Relaxed structures: P3221 SiO2(10-11) on I-42d ZnSnAs2(110)

3 cells of SiO2(10-11) on 2 of ZnSnAs2(110), with [11-2-3] along [1-11]; the film is strained by −1.2% and −1.9% in the plane and +0.4% along its normal. The learned potential PET-MAD placed the film on the substrate, for up to three pairs of terminations. DFT then relaxed up to 6 Å on each side of the interface, with the rest of the substrate held and the rest of the film rigid, and the same atoms of each slab alone.

The interface (44 As, 108 O, 54 Si, 22 Sn and 22 Zn atoms), relaxed in r2SCAN+rVV10:
250
Lattice="7.1687 0 0 2.3812 13.5144 0 0 0 56" pbc="T T F"
As 2.604 0.789 7.022
As 7.378 7.546 7.022
As 4.857 4.075 7.078
As 2.463 10.832 7.078
Zn 2.673 3.09 7.741
Sn 5.15 6.585 7.706
Zn 7.448 9.847 7.741
Sn 2.756 13.342 7.706
Zn 3.506 0.043 9.204
Zn 8.281 6.801 9.204
Sn 5.985 3.351 9.33
As 1.245 4.325 9.257
Sn 3.591 10.108 9.33
As 6.02 11.082 9.257
As 5.871 0.737 9.463
As 3.478 7.495 9.463
As 2.344 0.762 11.292
As 7.119 7.519 11.292
Sn 2.394 3.385 11.414
Zn 4.784 6.745 11.432
Sn 7.169 10.142 11.414
Zn 2.39 13.503 11.432
As 4.85 4.293 11.52
As 2.456 11.051 11.52
As 6.029 0.924 13.38
As 3.636 7.681 13.38
Sn 3.584 0 13.477
Zn 5.972 3.379 13.477
Sn 1.191 6.757 13.477
Zn 3.578 10.136 13.477
As 1.136 4.144 13.575
As 5.911 10.901 13.575
As 4.72 4.144 15.448
As 2.327 10.901 15.448
Sn 0 0 15.546
Zn 2.388 3.379 15.546
Sn 4.775 6.757 15.546
Zn 7.162 10.136 15.546
As 2.445 0.924 15.643
As 7.22 7.681 15.643
As 1.248 4.303 17.517
As 6.023 11.06 17.517
Zn 3.584 0 17.614
Sn 5.972 3.379 17.614
Zn 1.191 6.757 17.614
Sn 3.578 10.136 17.614
As 5.917 0.765 17.712
As 3.523 7.522 17.712
As 2.333 0.765 19.585
As 7.108 7.522 19.585
Zn 0 0 19.683
Sn 2.388 3.379 19.683
Zn 4.775 6.757 19.683
Sn 7.162 10.136 19.683
As 4.833 4.303 19.78
As 2.439 11.06 19.78
As 6.029 0.924 21.654
As 3.636 7.681 21.654
Sn 3.584 0 21.751
Zn 5.972 3.379 21.751
As 1.136 4.144 21.849
Sn 1.191 6.757 21.751
Zn 3.578 10.136 21.751
As 5.911 10.901 21.849
As 2.325 10.984 23.583
Zn 7.237 10.094 23.716
As 4.747 4.053 23.804
Sn 4.775 6.656 23.79
Sn 7.132 0.073 23.884
As 2.416 0.993 23.89
Zn 2.353 3.454 23.872
As 7.202 7.655 23.963
Sn 3.719 10.094 25.55
As 6.062 11.262 25.518
Zn 3.567 0.194 25.882
As 1.201 4.319 25.897
As 3.495 7.505 25.883
Zn 8.312 6.762 26
As 5.921 0.722 26.135
Sn 5.913 3.35 26.094
Sn 7.617 10.164 27.209
As 2.214 0.712 27.82
As 2.845 10.728 27.82
Zn 4.596 7.598 28.042
Zn 2.411 13.15 28.013
Sn 2.201 3.35 28.118
As 6.971 7.886 28.154
As 4.743 4.341 28.325
O 3.508 7.676 29.527
O 5.52 3.347 29.639
O 8.975 12.792 29.782
Si 2.901 0.368 30.024
O 8.043 10.308 30.075
O 4.333 1.068 30.218
Si 6.921 9.166 30.188
Si 1.45 4.68 30.288
O 7.434 5.788 30.366
O 5.472 9.867 30.383
O 2.901 5.319 30.532
O 1.737 1.236 30.706
Si 8.909 11.547 30.747
O 5.323 12.418 30.689
Si 5.142 2.306 30.844
Si 3.568 6.783 30.829
O 3.187 10.916 31.164
O 5.077 6.423 31.323
Si 4.778 11.017 31.307
O 7.112 8.155 31.42
O 6.499 1.777 31.531
O 1.121 3.678 31.493
Si 6.652 6.609 31.546
Si 0.889 2.115 31.733
O 4.218 2.953 32.008
O 2.706 7.4 32.059
O 8.11 11.838 32.131
O 5.197 10.845 32.875
O 7.066 6.177 33.032
O 1.464 1.845 33.196
Si 4.38 3.484 33.528
Si 2.847 8 33.542
Si 8.393 12.512 33.553
O 2.76 13.016 33.607
O 4.986 0.223 33.749
O 5.922 3.924 33.731
O 3.387 4.731 33.737
O 4.382 8.479 33.698
O 1.852 9.251 33.752
Si 5.109 9.839 34.163
Si 1.178 0.714 34.296
Si 6.737 5.2 34.274
O 4.015 2.408 34.677
O 2.479 6.934 34.705
O 6.573 9.419 34.692
O 8.164 11.494 34.783
O 2.584 0.178 34.862
Si 4.07 0.821 34.932
O 0.985 4.726 34.872
Si 2.481 5.34 34.929
Si 8.1 9.89 34.916
O 0.28 1.449 35.404
O 5.853 5.954 35.404
O 4.257 10.459 35.404
O 4.654 0.468 36.387
O 3.058 4.972 36.387
O 8.631 9.477 36.387
Si 0.482 2.09 36.868
Si 6.055 6.594 36.868
Si 4.459 11.099 36.868
O 2.001 2.62 36.979
O 7.574 7.125 36.979
O 5.978 11.629 36.979
O 6.605 3.293 37.072
O 5.01 7.798 37.072
O 3.414 12.302 37.072
Si 2.792 3.893 37.561
Si 8.365 8.398 37.561
Si 6.769 12.902 37.561
O 0.208 1.033 38.057
O 4.209 3.398 38.141
O 5.781 5.538 38.057
O 2.613 7.903 38.141
O 4.185 10.043 38.057
O 8.186 12.408 38.141
Si 5.723 3.945 38.257
Si 4.127 8.449 38.257
Si 2.532 12.954 38.257
O 3.504 0.054 38.74
O 1.908 4.559 38.74
O 7.481 9.064 38.74
O 6.282 3.578 39.722
O 4.686 8.082 39.722
O 3.09 12.587 39.722
Si 3.705 0.695 40.203
Si 2.11 5.2 40.203
Si 7.682 9.704 40.203
O 5.224 1.225 40.314
O 3.629 5.73 40.314
O 2.033 10.235 40.314
O 2.66 1.898 40.407
O 8.233 6.403 40.407
O 6.638 10.908 40.407
Si 6.016 2.498 40.896
Si 4.42 7.003 40.896
Si 2.824 11.508 40.896
O 1.836 4.143 41.392
O 7.409 8.648 41.392
O 5.813 13.153 41.392
O 7.433 2.004 41.476
O 5.837 6.509 41.476
O 4.241 11.013 41.476
Si 1.778 2.55 41.592
Si 7.351 7.054 41.592
Si 5.755 11.559 41.592
O 5.132 3.164 42.075
O 3.536 7.669 42.075
O 9.109 12.174 42.075
O 2.337 2.183 43.058
O 7.91 6.688 43.058
O 6.314 11.193 43.058
Si 5.333 3.805 43.539
Si 3.738 8.31 43.539
Si 9.31 12.815 43.539
O 5.789 0.434 43.647
O 6.852 4.335 43.65
O 4.193 4.939 43.647
O 5.257 8.84 43.65
O 2.597 9.444 43.647
O 3.661 13.345 43.65
Si 2.007 1.161 44.27
Si 7.58 5.666 44.27
Si 5.984 10.171 44.27
O 5.08 2.693 44.692
O 3.484 7.198 44.692
O 9.057 11.703 44.692
O 3.417 0.694 44.936
Si 4.999 1.093 44.897
O 1.821 5.199 44.936
Si 3.403 5.598 44.897
O 7.394 9.704 44.936
Si 1.807 10.103 44.897
O 1.009 1.942 45.299
O 6.582 6.447 45.299
O 4.986 10.952 45.299
O 5.724 0.536 46.246
O 4.128 5.041 46.246
O 2.532 9.546 46.246
O 6.672 3.727 46.691
O 5.076 8.231 46.691
O 3.481 12.736 46.691
Si 0.744 2.663 46.751
Si 6.317 7.168 46.751
Si 4.721 11.673 46.751
Si 6.991 0.066 47.245
O 2.151 3.281 47.209
Si 5.395 4.571 47.245
O 7.724 7.786 47.209
Si 3.799 9.076 47.245
O 6.128 12.291 47.209
O 0.37 1.478 47.784
O 5.943 5.983 47.784
O 4.347 10.488 47.784
Si 2.928 4.243 48.224
Si 8.5 8.748 48.224
Si 6.905 13.252 48.224
O 4.498 3.774 48.324
O 2.902 8.279 48.324
O 8.475 12.784 48.324
O 3.847 0.871 48.968
O 2.251 5.376 48.968
O 7.824 9.881 48.968

The strained slab of P3221 SiO2(10-11) alone (108 O and 54 Si atoms), relaxed in r2SCAN+rVV10:
162
Lattice="7.1687 0 0 2.3812 13.5144 0 0 0 33.6" pbc="T T F"
O 5.616 4.02 6.802
O 3.97 8.553 6.84
O 9.486 13.184 6.964
Si 5.836 2.82 7.696
Si 4.223 7.347 7.715
Si 2.592 11.927 7.759
O 4.834 1.567 7.915
O 3.253 6.064 7.923
O 8.809 10.622 7.901
O 2.339 2.306 8.511
O 7.92 6.808 8.508
O 6.31 11.317 8.513
O 6.979 2.74 8.811
O 5.395 7.255 8.799
O 3.792 11.771 8.802
Si 3.676 1.584 9.042
Si 2.084 6.079 9.042
Si 7.651 10.598 9.033
Si 1.252 3.033 9.456
Si 6.836 7.542 9.45
O 7.231 9.117 9.538
Si 5.23 12.052 9.459
O 3.242 0.11 9.558
O 1.642 4.608 9.554
O 4.287 2.591 10.181
O 2.694 7.092 10.179
O 8.267 11.604 10.175
O 1.274 2.338 10.934
O 6.848 6.848 10.93
O 5.246 11.35 10.933
O 6.047 4.299 11.266
O 4.45 8.802 11.266
O 2.856 13.304 11.268
Si 4.622 3.533 11.448
Si 3.026 8.035 11.448
Si 8.598 12.542 11.449
O 5.093 0.159 11.661
O 3.497 4.664 11.66
O 1.9 9.166 11.659
Si 1.187 1.085 11.959
Si 6.759 5.593 11.956
Si 5.162 10.095 11.957
O 2.671 0.699 12.466
O 1.075 5.208 12.463
O 6.647 9.709 12.461
O 4.601 2.539 12.724
O 3.005 7.044 12.724
O 8.575 11.546 12.721
Si 4.237 0.963 12.771
Si 2.642 5.468 12.771
Si 8.214 9.97 12.77
O 0.283 1.455 13.258
O 5.856 5.96 13.258
O 4.26 10.465 13.258
O 4.657 0.474 14.241
O 3.061 4.979 14.241
O 8.634 9.484 14.241
Si 0.484 2.096 14.722
Si 6.057 6.601 14.722
Si 4.462 11.106 14.722
O 2.003 2.626 14.832
O 7.576 7.131 14.832
O 5.981 11.636 14.832
O 6.608 3.299 14.926
O 5.012 7.804 14.926
O 3.417 12.309 14.926
Si 2.795 3.899 15.415
Si 8.368 8.404 15.415
Si 6.772 12.909 15.415
O 0.211 1.04 15.911
O 5.784 5.544 15.911
O 4.188 10.049 15.911
O 4.212 3.405 15.994
O 2.616 7.91 15.994
O 8.189 12.415 15.994
Si 5.726 3.951 16.11
Si 4.13 8.456 16.11
Si 2.534 12.961 16.11
O 3.507 0.061 16.593
O 1.911 4.566 16.593
O 7.484 9.07 16.593
O 6.285 3.584 17.576
O 4.689 8.089 17.576
O 3.093 12.594 17.576
Si 3.708 0.701 18.057
Si 2.112 5.206 18.057
Si 7.685 9.711 18.057
O 5.227 1.232 18.168
O 3.631 5.736 18.168
O 2.036 10.241 18.168
O 2.663 1.905 18.261
O 8.236 6.409 18.261
O 6.64 10.914 18.261
Si 6.019 2.505 18.75
Si 4.423 7.01 18.75
Si 2.827 11.514 18.75
O 1.839 4.15 19.246
O 7.411 8.655 19.246
O 5.816 13.159 19.246
O 7.435 2.01 19.33
O 5.84 6.515 19.33
O 4.244 11.02 19.33
Si 1.781 2.556 19.446
Si 7.354 7.061 19.446
Si 5.758 11.566 19.446
O 5.135 3.171 19.929
O 3.539 7.676 19.929
O 9.112 12.18 19.929
O 2.34 2.189 20.911
O 7.913 6.694 20.911
O 6.317 11.199 20.911
Si 5.336 3.812 21.392
Si 3.74 8.316 21.392
Si 9.313 12.821 21.392
O 5.792 0.441 21.5
O 6.855 4.342 21.503
O 4.196 4.946 21.5
O 5.259 8.847 21.503
O 2.6 9.45 21.5
O 3.663 13.351 21.503
Si 2.01 1.168 22.123
Si 7.583 5.673 22.123
Si 5.987 10.178 22.123
O 5.082 2.7 22.546
O 3.487 7.205 22.546
O 9.059 11.71 22.546
O 3.42 0.701 22.79
Si 5.002 1.1 22.75
O 1.824 5.205 22.79
Si 3.406 5.605 22.75
O 7.397 9.71 22.79
Si 1.81 10.11 22.75
O 1.012 1.949 23.153
O 6.585 6.454 23.153
O 4.989 10.959 23.153
O 5.727 0.543 24.099
O 4.131 5.048 24.099
O 2.535 9.553 24.099
O 6.675 3.733 24.544
O 5.079 8.238 24.544
O 3.483 12.743 24.544
Si 0.747 2.67 24.605
Si 6.319 7.175 24.605
Si 4.724 11.68 24.605
Si 6.994 0.073 25.098
O 2.153 3.288 25.063
Si 5.398 4.578 25.098
O 7.726 7.792 25.063
Si 3.802 9.082 25.098
O 6.131 12.297 25.063
O 0.373 1.484 25.637
O 5.946 5.989 25.637
O 4.35 10.494 25.637
Si 2.93 4.249 26.078
Si 8.503 8.754 26.078
Si 6.907 13.259 26.078
O 4.501 3.781 26.178
O 2.905 8.286 26.178
O 8.478 12.79 26.178
O 3.85 0.877 26.822
O 2.254 5.382 26.822
O 7.827 9.887 26.822

The interface (44 As, 108 O, 54 Si, 22 Sn and 22 Zn atoms), relaxed in r2SCAN+rVV10:
250
Lattice="7.1687 0 0 2.3812 13.5144 0 0 0 56" pbc="T T F"
As 2.604 0.789 6.789
As 4.857 4.075 6.844
As 7.378 7.546 6.789
As 2.463 10.832 6.844
Zn 2.673 3.09 7.507
Sn 5.15 6.585 7.472
Zn 7.448 9.847 7.507
Sn 2.756 13.342 7.472
Zn 3.506 0.043 8.97
As 1.245 4.325 9.024
Zn 8.281 6.801 8.97
As 6.02 11.082 9.024
Sn 5.985 3.351 9.096
Sn 3.591 10.108 9.096
As 5.871 0.737 9.229
As 3.478 7.495 9.229
As 2.344 0.762 11.059
As 7.119 7.519 11.059
Sn 2.394 3.385 11.18
Zn 4.784 6.745 11.199
Sn 7.169 10.142 11.18
Zn 2.39 13.503 11.199
As 4.85 4.293 11.286
As 2.456 11.051 11.286
As 6.029 0.924 13.146
As 3.636 7.681 13.146
Sn 3.584 0 13.243
Zn 5.972 3.379 13.243
Sn 1.191 6.757 13.243
Zn 3.578 10.136 13.243
As 1.136 4.144 13.341
As 5.911 10.901 13.341
As 4.72 4.144 15.215
As 2.327 10.901 15.215
Sn 0 0 15.312
Zn 2.388 3.379 15.312
Sn 4.775 6.757 15.312
Zn 7.162 10.136 15.312
As 2.445 0.924 15.409
As 7.22 7.681 15.409
As 1.248 4.303 17.283
As 6.023 11.06 17.283
Zn 3.584 0 17.381
Sn 5.972 3.379 17.381
Zn 1.191 6.757 17.381
Sn 3.578 10.136 17.381
As 5.917 0.765 17.478
As 3.523 7.522 17.478
Zn 0 0 19.449
As 2.333 0.765 19.352
Sn 2.388 3.379 19.449
Zn 4.775 6.757 19.449
As 7.108 7.522 19.352
Sn 7.162 10.136 19.449
As 4.833 4.303 19.546
As 2.439 11.06 19.546
As 6.029 0.924 21.42
As 3.636 7.681 21.42
Sn 3.584 0 21.518
Zn 5.972 3.379 21.518
Sn 1.191 6.757 21.518
Zn 3.578 10.136 21.518
As 1.136 4.144 21.615
As 5.911 10.901 21.615
As 4.624 4.204 23.286
Zn 2.387 3.272 23.518
Sn 4.817 6.786 23.512
As 2.321 10.848 23.513
Sn 2.39 13.467 23.586
As 7.252 7.713 23.747
Zn 7.102 10.18 23.672
As 2.488 0.834 23.812
Sn 5.996 3.432 25.291
As 1.251 4.269 25.371
As 5.875 0.86 25.718
Zn 1.258 6.68 25.696
As 3.633 7.405 25.701
Sn 3.598 10.004 25.666
As 6.002 10.995 25.832
Zn 5.91 13.496 26.005
As 8.99 11.46 27.007
As 4.63 4.457 27.201
Zn 0.424 0.832 27.356
Zn 5.173 6.802 27.616
Sn 2.072 4.039 27.854
Sn 7.163 9.893 28.02
As 2.586 1.419 28.059
As 7.539 7.216 28.078
O 2.604 12.43 28.407
O 5.257 3.283 28.501
O 3.772 7.702 28.573
Si 5.546 3.997 29.917
O 7.041 4.569 29.939
O 6.375 0.708 30.017
Si 3.95 8.42 29.95
Si 2.476 12.862 29.966
O 4.533 5.236 30.122
O 3.039 9.771 30.061
Si 7.794 5.97 30.23
O 5.488 8.778 30.288
Si 2.44 0.984 30.4
Si 6.431 10.039 30.523
O 3.967 13.126 30.502
O 2.052 5.465 30.826
O 3.922 0.67 30.975
O 8.934 11.81 30.952
O 5.367 2.902 31.093
Si 5.394 1.297 31.179
Si 3.55 5.903 31.216
O 3.557 7.504 31.234
O 7.807 9.51 31.225
Si 2.076 10.253 31.255
O 1.71 2.036 31.437
O 7.032 6.639 31.502
O 5.658 11.039 31.54
O 5.942 0.874 32.633
O 4.099 5.405 32.637
O 2.74 9.988 32.693
Si 1.744 2.536 32.988
Si 7.267 7.106 33.026
Si 5.723 11.568 33.067
O 0.698 3.739 33.246
O 1.617 7.607 33.236
O 3.256 3.006 33.291
O 6.213 8.282 33.305
O 7.235 12.055 33.31
O 4.674 12.767 33.281
Si 4.005 4.325 33.816
Si 2.433 8.858 33.82
Si 8.022 13.346 33.834
O 1.368 1.458 34.134
O 6.998 5.98 34.155
O 5.349 10.502 34.22
O 5.457 3.868 34.344
Si 6.983 4.399 34.436
O 3.829 8.338 34.425
O 2.262 12.828 34.415
Si 5.333 8.918 34.483
Si 3.771 13.401 34.457
O 4.735 0.556 34.964
O 3.139 5.061 34.964
O 8.712 9.566 34.964
O 7.513 4.08 35.947
O 5.917 8.584 35.947
O 4.322 13.089 35.947
Si 4.937 1.197 36.428
Si 3.341 5.702 36.428
Si 8.914 10.206 36.428
O 6.456 1.727 36.539
O 4.86 6.232 36.539
O 3.264 10.737 36.539
O 3.892 2.4 36.632
O 2.296 6.905 36.632
O 7.869 11.409 36.632
Si 7.247 3 37.121
Si 5.651 7.505 37.121
Si 4.056 12.01 37.121
O 4.663 0.14 37.617
O 3.067 4.645 37.617
O 8.64 9.15 37.617
O 1.495 2.506 37.7
O 7.068 7.011 37.7
O 5.472 11.515 37.7
Si 3.009 3.052 37.816
Si 1.414 7.556 37.816
Si 6.987 12.061 37.816
O 6.363 3.666 38.299
O 4.767 8.171 38.299
O 3.171 12.676 38.299
O 3.568 2.685 39.282
O 1.972 7.19 39.282
O 7.545 11.694 39.282
Si 6.565 4.307 39.763
Si 4.969 8.812 39.763
Si 3.373 13.316 39.763
O 2.511 0.332 39.874
O 0.915 4.837 39.874
O 6.488 9.342 39.874
O 7.115 1.005 39.967
O 5.519 5.51 39.967
O 3.924 10.015 39.967
Si 3.302 1.605 40.456
Si 1.706 6.11 40.456
Si 7.279 10.615 40.456
O 4.719 1.111 41.036
O 6.291 3.25 40.952
O 3.123 5.616 41.036
O 4.695 7.755 40.952
O 8.696 10.121 41.036
O 3.099 12.26 40.952
Si 6.233 1.657 41.152
Si 4.637 6.162 41.152
Si 3.042 10.666 41.152
O 2.418 2.271 41.635
O 7.991 6.776 41.635
O 6.395 11.281 41.635
O 6.792 1.29 42.617
O 5.196 5.795 42.617
O 3.6 10.3 42.617
Si 2.62 2.912 43.099
Si 8.193 7.417 43.099
Si 6.597 11.922 43.099
O 4.139 3.442 43.209
O 2.543 7.947 43.209
O 8.116 12.452 43.209
O 1.584 4.14 43.279
O 7.157 8.644 43.279
O 5.561 13.149 43.279
Si 6.508 0.222 43.791
Si 4.912 4.727 43.791
Si 3.316 9.232 43.791
O 6.342 4.222 44.349
O 4.746 8.727 44.349
O 3.15 13.232 44.349
Si 2.265 0.258 44.438
O 2.303 1.884 44.353
Si 7.838 4.763 44.438
O 7.876 6.389 44.353
Si 6.242 9.268 44.438
O 6.28 10.894 44.353
O 5.639 0.934 44.931
O 4.043 5.439 44.931
O 2.447 9.944 44.931
O 1.271 4.313 45.895
O 6.844 8.818 45.895
O 5.248 13.323 45.895
Si 5.755 1.532 46.435
Si 4.16 6.037 46.435
Si 2.564 10.542 46.435
O 4.822 2.825 46.504
O 3.226 7.33 46.504
O 8.799 11.835 46.504
O 7.367 1.943 46.606
O 5.771 6.448 46.606
O 4.175 10.953 46.606
Si 1.372 2.961 46.717
Si 6.944 7.466 46.717
Si 5.349 11.97 46.717
O 5.403 0.446 47.529
O 3.807 4.95 47.529
O 2.211 9.455 47.529
O 2.527 2.722 47.713
O 8.1 7.227 47.713
O 6.504 11.732 47.713
Si 4.119 3.391 47.922
Si 2.524 7.896 47.922
Si 8.097 12.401 47.922
O 4.835 3.01 49.211
O 3.239 7.515 49.211
O 8.812 12.02 49.211

The strained slab of P3221 SiO2(10-11) alone (108 O and 54 Si atoms), relaxed in r2SCAN+rVV10:
162
Lattice="7.1687 0 0 2.3812 13.5144 0 0 0 34.56" pbc="T T F"
O 4.944 2.592 8.139
O 3.346 7.092 8.139
O 8.921 11.603 8.132
O 7.191 4.337 8.539
O 5.586 8.854 8.518
O 3.996 13.353 8.527
O 6.434 0.772 8.707
O 4.842 5.276 8.71
O 3.235 9.777 8.703
Si 5.578 3.884 8.819
Si 3.978 8.389 8.811
Si 2.385 12.895 8.812
Si 2.348 0.803 9.52
Si 7.924 5.3 9.534
Si 6.319 9.82 9.51
O 3.884 0.805 9.593
Si 5.376 1.617 9.627
O 2.292 5.309 9.601
Si 3.784 6.123 9.628
O 7.855 9.822 9.588
Si 2.182 10.628 9.622
O 1.513 1.914 10.28
O 5.713 3.142 10.273
O 7.086 6.415 10.285
O 4.128 7.651 10.265
O 5.485 10.925 10.278
O 2.526 12.153 10.264
O 5.816 0.917 11.118
O 4.226 5.428 11.122
O 2.619 9.928 11.115
Si 1.705 2.651 11.742
Si 7.279 7.155 11.745
Si 5.68 11.659 11.742
O 3.236 3.069 11.832
O 0.729 3.957 11.816
O 1.642 7.57 11.833
O 6.303 8.459 11.823
O 7.212 12.075 11.832
O 4.705 12.966 11.819
Si 4.041 4.402 12.3
Si 2.443 8.907 12.299
Si 8.016 13.409 12.3
O 1.33 1.601 12.897
O 6.905 6.106 12.902
O 5.305 10.61 12.896
O 5.443 3.911 12.955
O 3.846 8.417 12.952
O 9.42 12.92 12.953
Si 6.924 4.496 13.055
Si 5.328 9 13.054
Si 3.732 13.506 13.055
O 4.75 0.551 13.501
O 3.154 5.055 13.501
O 8.727 9.56 13.501
O 7.528 4.074 14.484
O 5.932 8.579 14.484
O 4.337 13.084 14.484
Si 4.952 1.191 14.965
Si 3.356 5.696 14.965
Si 8.929 10.201 14.965
O 6.47 1.722 15.076
O 4.875 6.226 15.076
O 3.279 10.731 15.076
O 3.906 2.394 15.169
O 2.311 6.899 15.169
O 7.884 11.404 15.169
Si 7.262 2.995 15.658
Si 5.666 7.499 15.658
Si 4.07 12.004 15.658
O 4.678 0.135 16.154
O 1.51 2.5 16.238
O 3.082 4.64 16.154
O 7.083 7.005 16.238
O 8.655 9.144 16.154
O 5.487 11.51 16.238
Si 3.024 3.046 16.354
Si 1.429 7.551 16.354
Si 7.001 12.056 16.354
O 6.378 3.661 16.837
O 4.782 8.166 16.837
O 3.186 12.67 16.837
O 3.583 2.679 17.819
O 1.987 7.184 17.819
O 7.56 11.689 17.819
Si 6.579 4.301 18.301
Si 4.984 8.806 18.301
Si 3.388 13.311 18.301
O 2.526 0.327 18.411
O 0.93 4.832 18.411
O 6.503 9.336 18.411
O 7.13 1 18.505
O 5.534 5.505 18.505
O 3.939 10.009 18.505
Si 3.317 1.6 18.993
Si 1.721 6.105 18.993
Si 7.294 10.61 18.993
O 6.306 3.245 19.489
O 4.71 7.75 19.489
O 3.114 12.255 19.489
O 4.734 1.105 19.573
O 3.138 5.61 19.573
O 8.711 10.115 19.573
Si 6.248 1.651 19.689
Si 4.652 6.156 19.689
Si 3.057 10.661 19.689
O 2.433 2.266 20.172
O 8.006 6.771 20.172
O 6.41 11.276 20.172
O 6.807 1.285 21.155
O 5.211 5.789 21.155
O 3.615 10.294 21.155
Si 2.635 2.907 21.636
Si 8.207 7.412 21.636
Si 6.612 11.916 21.636
O 4.154 3.437 21.747
O 2.558 7.942 21.747
O 8.13 12.446 21.747
O 1.599 4.134 21.816
O 7.172 8.639 21.816
O 5.576 13.144 21.816
Si 6.523 0.217 22.328
Si 4.927 4.722 22.328
Si 3.331 9.227 22.328
O 2.318 1.879 22.891
O 6.357 4.217 22.887
O 7.891 6.383 22.891
O 4.761 8.722 22.887
O 6.295 10.888 22.891
O 3.165 13.226 22.887
Si 2.28 0.253 22.976
Si 7.853 4.758 22.976
Si 6.257 9.262 22.976
O 5.654 0.928 23.468
O 4.058 5.433 23.468
O 2.462 9.938 23.468
O 1.286 4.308 24.432
O 6.859 8.813 24.432
O 5.263 13.318 24.432
Si 5.77 1.527 24.972
O 4.837 2.82 25.042
Si 4.175 6.032 24.972
O 3.241 7.325 25.042
Si 2.579 10.537 24.972
O 8.814 11.829 25.042
O 7.382 1.938 25.143
O 5.786 6.443 25.143
O 4.19 10.947 25.143
Si 1.387 2.955 25.255
Si 6.959 7.46 25.255
Si 5.364 11.965 25.255
O 5.418 0.44 26.067
O 3.822 4.945 26.067
O 2.226 9.45 26.067
O 2.542 2.716 26.251
O 8.115 7.221 26.251
O 6.519 11.726 26.251
Si 4.134 3.386 26.459
Si 2.538 7.891 26.459
Si 8.111 12.395 26.459
O 4.849 3.005 27.748
O 3.254 7.51 27.748
O 8.826 12.015 27.748
